Relaxed structures: P63/mmc AuSn(10-11) on P42/nmc HfO2(101)

3 cells of AuSn(10-11) on 4 of HfO2(101), with [11-2-3] along [010]; the film is strained by +2.9% and −0.8% in the plane and −1.2% along its normal. The learned potential PET-MAD placed the film on the substrate, for up to three pairs of terminations. DFT then relaxed up to 6 Å on each side of the interface, with the rest of the substrate held and the rest of the film rigid, and the same atoms of each slab alone.

The interface (24 Au, 56 Hf, 112 O and 24 Sn atoms), relaxed in r2SCAN+rVV10:
216
Lattice="-7.1284 0 0 -3.5642 -12.53 0 0 0 46.08" pbc="T T F"
O -8.926 -6.847 7.008
O -5.362 -6.847 7.008
O -5.362 -0.582 7.008
O -1.798 -0.582 7.008
O -7.128 -10.292 7.211
O -3.564 -10.292 7.211
O -7.128 -4.027 7.211
O -3.564 -4.027 7.211
Hf -8.917 -11.228 7.842
Hf -5.352 -11.228 7.842
Hf -5.352 -4.963 7.842
Hf -1.788 -4.963 7.842
Hf -7.116 -8.006 7.939
Hf -3.552 -8.006 7.939
Hf -7.116 -1.741 7.939
Hf -3.552 -1.741 7.939
O -8.907 -8.886 8.523
O -5.343 -8.886 8.523
O -5.343 -2.621 8.523
O -1.778 -2.621 8.523
O -7.134 -12.416 8.767
O -3.57 -12.416 8.767
O -7.134 -6.151 8.767
O -3.57 -6.151 8.767
O -8.915 -11.021 9.909
O -5.35 -11.021 9.909
O -5.35 -4.756 9.909
O -1.786 -4.756 9.909
O -7.126 -8.268 10.172
O -3.562 -8.268 10.172
O -7.126 -2.003 10.172
O -3.562 -2.003 10.172
Hf -7.127 -12.253 10.812
Hf -3.563 -12.253 10.812
Hf -8.911 -9.15 10.768
Hf -5.347 -9.15 10.768
Hf -7.127 -5.988 10.812
Hf -3.563 -5.988 10.812
Hf -5.347 -2.885 10.768
Hf -1.783 -2.885 10.768
O -8.91 -6.851 11.395
O -5.346 -6.851 11.395
O -5.346 -0.586 11.395
O -1.782 -0.586 11.395
O -7.128 -10.381 11.662
O -3.564 -10.381 11.662
O -7.128 -4.116 11.662
O -3.564 -4.116 11.662
O -8.911 -8.965 12.852
O -5.346 -8.965 12.852
O -5.346 -2.7 12.852
O -1.782 -2.7 12.852
O -7.128 -12.508 13.136
O -3.564 -12.508 13.136
O -7.128 -6.243 13.136
O -3.564 -6.243 13.136
Hf -7.128 -10.23 13.727
Hf -3.564 -10.23 13.727
Hf -8.911 -7.097 13.727
Hf -5.346 -7.097 13.727
Hf -7.128 -3.965 13.727
Hf -3.564 -3.965 13.727
Hf -5.346 -0.832 13.727
Hf -1.782 -0.832 13.727
O -8.911 -11.084 14.318
O -5.346 -11.084 14.318
O -5.346 -4.819 14.318
O -1.782 -4.819 14.318
O -7.128 -8.362 14.602
O -3.564 -8.362 14.602
O -7.128 -2.097 14.602
O -3.564 -2.097 14.602
O -8.911 -6.937 15.783
O -5.346 -6.937 15.783
O -5.346 -0.672 15.783
O -1.782 -0.672 15.783
O -7.128 -10.48 16.067
O -3.564 -10.48 16.067
O -7.128 -4.215 16.067
O -3.564 -4.215 16.067
Hf -8.911 -11.334 16.658
Hf -5.346 -11.334 16.658
Hf -7.128 -8.202 16.658
Hf -3.564 -8.202 16.658
Hf -5.346 -5.069 16.658
Hf -1.782 -5.069 16.658
Hf -7.128 -1.937 16.658
Hf -3.564 -1.937 16.658
O -8.911 -9.056 17.249
O -5.346 -9.056 17.249
O -5.346 -2.791 17.249
O -1.782 -2.791 17.249
O -7.128 -6.334 17.533
O -3.564 -6.334 17.533
O -7.128 -0.069 17.533
O -3.564 -0.069 17.533
O -8.911 -11.174 18.715
O -5.346 -11.174 18.715
O -5.346 -4.909 18.715
O -1.782 -4.909 18.715
O -7.128 -8.453 18.999
O -3.564 -8.453 18.999
O -7.128 -2.188 18.999
O -3.564 -2.188 18.999
Hf -7.128 -12.439 19.59
Hf -3.564 -12.439 19.59
Hf -8.911 -9.307 19.59
Hf -5.346 -9.307 19.59
Hf -7.128 -6.174 19.59
Hf -3.564 -6.174 19.59
Hf -5.346 -3.042 19.59
Hf -1.782 -3.042 19.59
O -8.911 -7.028 20.18
O -5.346 -7.028 20.18
O -5.346 -0.763 20.18
O -1.782 -0.763 20.18
O -7.129 -10.571 20.464
O -3.564 -10.571 20.464
O -7.129 -4.306 20.464
O -3.564 -4.306 20.464
O -8.813 -9.12 21.647
O -1.754 -2.865 21.638
O -5.38 -9.13 21.657
O -5.343 -2.913 21.664
O -3.639 -6.39 21.947
O -7.095 -0.201 21.924
O -7.087 -6.395 22.007
O -3.608 -0.226 21.95
Hf -7.11 -10.415 22.54
Hf -3.573 -10.446 22.506
Hf -8.945 -7.235 22.549
Hf -3.592 -4.188 22.493
Hf -7.243 -4.126 22.531
Hf -5.37 -1.06 22.493
Hf -5.347 -7.317 22.576
Hf -1.799 -0.981 22.602
O -5.333 -11.347 22.863
O -1.838 -5.055 22.976
O -8.917 -11.227 23.193
O -3.51 -8.566 23.304
O -5.413 -4.827 23.363
O -7.055 -8.524 23.488
O -3.425 -2.442 23.5
O -7.202 -2.251 23.476
O -5.165 -0.882 24.487
O -9.026 -7.113 24.606
O -5.021 -7.047 24.603
O -1.92 -0.76 24.668
O -6.983 -10.814 24.819
O -3.652 -10.647 24.794
O -7.443 -4.355 25.04
Hf -8.889 -11.555 25.367
Hf -3.547 -8.465 25.37
Hf -5.549 -5.167 25.44
O -3.498 -4.535 25.352
Hf -7.087 -8.503 25.495
Hf -7.255 -2.082 25.519
Hf -3.66 -2.104 25.49
Hf -5.238 -11.497 25.723
O -8.855 -9.415 25.917
Hf -1.81 -5.542 25.893
O -5.463 -3.009 25.951
O -5.327 -9.293 26.115
O -6.987 -6.6 26.153
O -7.002 -0.19 26.194
O -1.88 -2.608 26.471
O -3.9 -0.242 26.586
O -3.249 -6.973 26.765
Sn -4.498 -11.341 28.662
Sn -1.978 -3.077 28.669
Sn -4.436 -0.1 28.745
Au -9.075 -10.121 28.836
Sn -3.068 -7.328 28.846
Au -8.027 -5.577 28.767
Sn -5.645 -4.162 28.826
Au -6.692 -1.637 28.995
Sn -7.015 -8.257 29.134
Au -2.115 -0.702 30.245
Au -4.552 -9.11 30.331
Au -3.374 -4.966 30.424
Sn -7.99 -5.683 31.626
Sn -9.199 -9.874 31.661
Au -5.697 -4.118 31.756
Sn -6.872 -1.441 31.758
Au -6.862 -8.346 31.931
Au -4.413 -0.02 31.906
Sn -5.62 -10.985 32.121
Sn -3.243 -2.607 32.118
Sn -4.466 -6.845 32.192
Au -10.267 -11.723 33.471
Au -9.079 -7.546 33.471
Au -7.891 -3.37 33.471
Sn -6.631 -8.366 34.783
Sn -5.443 -4.189 34.783
Sn -4.255 -0.012 34.783
Au -5.417 -11.009 35.013
Au -4.229 -6.832 35.013
Au -3.04 -2.656 35.013
Sn -3.037 -9.468 35.223
Sn -1.849 -5.291 35.223
Sn -0.66 -1.115 35.223
Au -7.749 -10.285 36.517
Au -6.561 -6.109 36.517
Au -5.372 -1.932 36.517
Sn -5.164 -11.13 37.774
Sn -3.976 -6.953 37.774
Sn -2.788 -2.777 37.774
Au -2.857 -9.548 38.119
Au -1.669 -5.372 38.119
Au -0.481 -1.195 38.119
Sn -8.946 -12.129 38.407
Sn -7.758 -7.952 38.407
Sn -6.57 -3.775 38.407
Au -5.382 -8.803 39.143
Au -4.194 -4.626 39.143
Au -3.006 -0.449 39.143

The strained slab of P63/mmc AuSn(10-11) alone (24 Au and 24 Sn atoms), relaxed in r2SCAN+rVV10:
48
Lattice="-7.1284 0 0 -3.5642 -12.53 0 0 0 24" pbc="T T F"
Sn -4.077 -11.112 6.77
Sn -2.89 -6.933 6.766
Sn -1.699 -2.754 6.768
Au -8.756 -9.508 7.042
Au -7.569 -5.331 7.041
Au -6.376 -1.156 7.041
Sn -7.785 -12.053 7.146
Sn -6.6 -7.877 7.147
Sn -5.411 -3.703 7.147
Au -4.22 -8.797 8.406
Au -3.031 -4.62 8.406
Au -1.843 -0.444 8.41
Sn -8.961 -9.649 9.794
Sn -7.773 -5.473 9.793
Sn -6.584 -1.296 9.793
Au -7.776 -12.264 9.986
Au -6.587 -8.087 9.986
Au -5.399 -3.912 9.986
Sn -5.36 -10.716 10.182
Sn -4.171 -6.54 10.18
Sn -2.984 -2.364 10.182
Au -10.065 -11.568 11.555
Au -8.876 -7.391 11.555
Au -7.688 -3.214 11.555
Sn -7.617 -12.387 12.868
Sn -6.429 -8.21 12.868
Sn -5.241 -4.034 12.868
Au -5.214 -10.854 13.097
Au -4.026 -6.677 13.097
Au -2.838 -2.5 13.097
Sn -2.835 -9.312 13.307
Sn -1.646 -5.136 13.307
Sn -0.458 -0.959 13.307
Au -7.546 -10.13 14.601
Au -6.358 -5.953 14.601
Au -5.17 -1.776 14.601
Sn -4.962 -10.974 15.858
Sn -3.774 -6.798 15.858
Sn -2.586 -2.621 15.858
Au -9.783 -9.393 16.203
Au -8.595 -5.216 16.203
Au -7.407 -1.039 16.203
Sn -8.744 -11.973 16.491
Sn -7.556 -7.796 16.491
Sn -6.368 -3.62 16.491
Au -5.179 -8.647 17.227
Au -3.991 -4.47 17.227
Au -2.803 -0.294 17.227

The interface (24 Au, 56 Hf, 112 O and 24 Sn atoms), relaxed in r2SCAN+rVV10:
216
Lattice="-7.1284 0 0 -3.5642 -12.53 0 0 0 46.08" pbc="T T F"
O -8.926 -6.847 7.085
O -5.362 -6.847 7.085
O -5.362 -0.582 7.085
O -1.798 -0.582 7.085
O -7.128 -10.292 7.289
O -3.564 -10.292 7.289
O -7.128 -4.027 7.289
O -3.564 -4.027 7.289
Hf -8.917 -11.228 7.92
Hf -5.352 -11.228 7.92
Hf -5.352 -4.963 7.92
Hf -1.788 -4.963 7.92
Hf -7.116 -8.006 8.016
Hf -3.552 -8.006 8.016
Hf -7.116 -1.741 8.016
Hf -3.552 -1.741 8.016
O -8.907 -8.886 8.601
O -5.343 -8.886 8.601
O -5.343 -2.621 8.601
O -1.778 -2.621 8.601
O -7.134 -12.416 8.845
O -3.57 -12.416 8.845
O -7.134 -6.151 8.845
O -3.57 -6.151 8.845
O -8.915 -11.021 9.987
O -5.35 -11.021 9.987
O -5.35 -4.756 9.987
O -1.786 -4.756 9.987
O -7.126 -8.268 10.25
O -3.562 -8.268 10.25
O -7.126 -2.003 10.25
O -3.562 -2.003 10.25
Hf -8.911 -9.15 10.846
Hf -5.347 -9.15 10.846
Hf -5.347 -2.885 10.846
Hf -1.783 -2.885 10.846
Hf -7.127 -12.253 10.89
Hf -3.563 -12.253 10.89
Hf -7.127 -5.988 10.89
Hf -3.563 -5.988 10.89
O -8.91 -6.851 11.473
O -5.346 -6.851 11.473
O -5.346 -0.586 11.473
O -1.782 -0.586 11.473
O -7.128 -10.381 11.74
O -3.564 -10.381 11.74
O -7.128 -4.116 11.74
O -3.564 -4.116 11.74
O -8.911 -8.965 12.93
O -5.346 -8.965 12.93
O -5.346 -2.7 12.93
O -1.782 -2.7 12.93
O -7.128 -12.508 13.214
O -3.564 -12.508 13.214
O -7.128 -6.243 13.214
O -3.564 -6.243 13.214
Hf -7.128 -10.23 13.805
Hf -3.564 -10.23 13.805
Hf -8.911 -7.097 13.805
Hf -5.346 -7.097 13.805
Hf -7.128 -3.965 13.805
Hf -3.564 -3.965 13.805
Hf -5.346 -0.832 13.805
Hf -1.782 -0.832 13.805
O -8.911 -11.084 14.395
O -5.346 -11.084 14.395
O -5.346 -4.819 14.395
O -1.782 -4.819 14.395
O -7.128 -8.362 14.68
O -3.564 -8.362 14.68
O -7.128 -2.097 14.68
O -3.564 -2.097 14.68
O -8.911 -6.937 15.861
O -5.346 -6.937 15.861
O -5.346 -0.672 15.861
O -1.782 -0.672 15.861
O -7.128 -10.48 16.145
O -3.564 -10.48 16.145
O -7.128 -4.215 16.145
O -3.564 -4.215 16.145
Hf -8.911 -11.334 16.736
Hf -5.346 -11.334 16.736
Hf -7.128 -8.202 16.736
Hf -3.564 -8.202 16.736
Hf -5.346 -5.069 16.736
Hf -1.782 -5.069 16.736
Hf -7.128 -1.937 16.736
Hf -3.564 -1.937 16.736
O -8.911 -9.056 17.327
O -5.346 -9.056 17.327
O -5.346 -2.791 17.327
O -1.782 -2.791 17.327
O -7.128 -6.334 17.611
O -3.564 -6.334 17.611
O -7.128 -0.069 17.611
O -3.564 -0.069 17.611
O -8.911 -11.174 18.792
O -5.346 -11.174 18.792
O -5.346 -4.909 18.792
O -1.782 -4.909 18.792
O -7.128 -8.453 19.076
O -3.564 -8.453 19.076
O -7.128 -2.188 19.076
O -3.564 -2.188 19.076
Hf -7.128 -12.439 19.667
Hf -3.564 -12.439 19.667
Hf -8.911 -9.307 19.667
Hf -5.346 -9.307 19.667
Hf -7.128 -6.174 19.667
Hf -3.564 -6.174 19.667
Hf -5.346 -3.042 19.667
Hf -1.782 -3.042 19.667
O -8.911 -7.028 20.258
O -5.346 -7.028 20.258
O -5.346 -0.763 20.258
O -1.782 -0.763 20.258
O -7.129 -10.571 20.542
O -3.564 -10.571 20.542
O -7.129 -4.306 20.542
O -3.564 -4.306 20.542
O -8.855 -9.15 21.737
O -5.377 -9.133 21.72
O -5.365 -2.891 21.739
O -1.803 -2.887 21.723
O -7.146 -6.414 22.043
O -3.584 -6.398 22.008
O -7.095 -0.171 21.997
O -3.555 -0.174 22.02
Hf -8.943 -7.279 22.548
Hf -7.043 -10.405 22.622
Hf -3.512 -10.437 22.598
Hf -3.614 -4.153 22.605
Hf -7.192 -4.126 22.615
Hf -5.324 -1.023 22.585
Hf -1.761 -1.005 22.631
Hf -5.35 -7.275 22.662
O -5.278 -11.302 23.143
O -8.854 -11.251 23.234
O -5.395 -4.978 23.244
O -1.844 -4.983 23.251
O -3.574 -8.555 23.409
O -7.008 -8.527 23.548
O -3.577 -2.321 23.529
O -7.23 -2.249 23.487
O -8.96 -7.153 24.562
O -5.423 -0.872 24.6
O -5.132 -7.049 24.723
O -1.875 -0.803 24.694
O -7.007 -10.758 24.885
O -3.514 -10.651 24.881
O -7.221 -4.368 24.874
O -3.629 -4.498 25.072
Hf -8.79 -11.557 25.471
Hf -3.459 -8.41 25.456
Hf -1.822 -5.331 25.491
Hf -5.523 -5.168 25.537
Hf -7.219 -2.028 25.533
Hf -5.191 -11.488 25.608
Hf -7.035 -8.406 25.571
Hf -3.619 -2.11 25.58
O -8.811 -9.349 26.039
O -5.242 -9.255 26.099
O -5.458 -3.003 26.105
O -1.822 -2.968 26.185
O -7.155 -6.49 26.272
O -0.054 -0.168 26.408
O -3.817 -0.275 26.47
O -3.102 -6.706 26.622
Au -7.429 -9.953 28.361
Au -6.03 -5.706 28.439
Au -4.805 -1.477 28.572
Sn -3.57 -6.599 28.677
Sn -5.018 -10.775 29.073
Sn -2.5 -2.53 29.265
Au -2.812 -9.122 29.424
Au -1.461 -5.058 29.401
Au -0.322 -0.893 29.468
Sn -7.531 -7.639 29.801
Sn -6.197 -3.403 29.796
Sn -8.841 -11.692 29.903
Au -6.175 -12.517 30.97
Au -5.054 -8.509 30.99
Au -3.621 -4.258 31.209
Sn -9.695 -9.228 32.289
Sn -8.353 -5.12 32.335
Sn -7.367 -0.869 32.34
Au -8.495 -11.911 32.645
Au -7.28 -7.771 32.626
Au -6.059 -3.471 32.569
Sn -6.105 -10.376 32.833
Sn -4.857 -6.216 32.771
Sn -3.636 -1.927 32.788
Au -3.626 -11.132 34.124
Au -2.438 -6.955 34.124
Au -1.25 -2.778 34.124
Sn -8.335 -11.968 35.486
Sn -7.147 -7.791 35.486
Sn -5.959 -3.614 35.486
Au -5.929 -10.427 35.684
Au -4.741 -6.25 35.684
Au -3.553 -2.074 35.684
Sn -3.542 -8.878 35.87
Sn -2.354 -4.701 35.87
Sn -1.166 -0.524 35.87
Au -8.288 -9.709 37.25
Au -7.1 -5.532 37.25
Au -5.912 -1.355 37.25
Sn -5.9 -10.592 38.553
Au -3.732 -8.965 38.65
Sn -4.712 -6.415 38.553
Au -2.544 -4.788 38.65
Sn -3.524 -2.239 38.553
Au -1.356 -0.612 38.65
Sn -9.646 -11.572 38.926
Sn -8.458 -7.395 38.926
Sn -7.269 -3.219 38.926

The strained slab of P63/mmc AuSn(10-11) alone (24 Au and 24 Sn atoms), relaxed in r2SCAN+rVV10:
48
Lattice="-7.1284 0 0 -3.5642 -12.53 0 0 0 24" pbc="T T F"
Au -7.302 -9.836 6.858
Au -6.114 -5.659 6.858
Au -4.926 -1.483 6.858
Sn -4.921 -10.774 7.368
Sn -3.733 -6.597 7.368
Sn -2.545 -2.421 7.368
Au -2.742 -9.154 7.763
Au -1.553 -4.977 7.763
Au -0.365 -0.801 7.763
Sn -8.751 -11.686 8.157
Sn -7.563 -7.51 8.157
Sn -6.374 -3.333 8.157
Au -6.136 -12.503 9.336
Au -4.948 -8.326 9.335
Au -3.76 -4.15 9.336
Sn -9.667 -9.195 10.645
Sn -8.479 -5.018 10.645
Sn -7.291 -0.842 10.645
Au -8.439 -11.832 10.94
Au -7.251 -7.655 10.941
Au -6.063 -3.479 10.94
Sn -6.027 -10.273 11.08
Sn -4.839 -6.096 11.081
Sn -3.651 -1.919 11.081
Au -3.628 -11.097 12.424
Au -2.439 -6.92 12.424
Au -1.251 -2.744 12.424
Sn -8.337 -11.933 13.786
Sn -7.149 -7.756 13.786
Sn -5.961 -3.58 13.786
Au -5.931 -10.393 13.984
Au -4.743 -6.216 13.984
Au -3.555 -2.039 13.984
Sn -3.544 -8.843 14.17
Sn -2.356 -4.666 14.17
Sn -1.168 -0.49 14.17
Au -8.29 -9.674 15.55
Au -7.102 -5.497 15.55
Au -5.914 -1.321 15.55
Sn -5.902 -10.557 16.853
Au -3.734 -8.93 16.95
Sn -4.713 -6.38 16.853
Au -2.546 -4.754 16.95
Sn -3.525 -2.204 16.853
Au -1.357 -0.577 16.95
Sn -9.647 -11.537 17.226
Sn -8.459 -7.361 17.226
Sn -7.271 -3.184 17.226
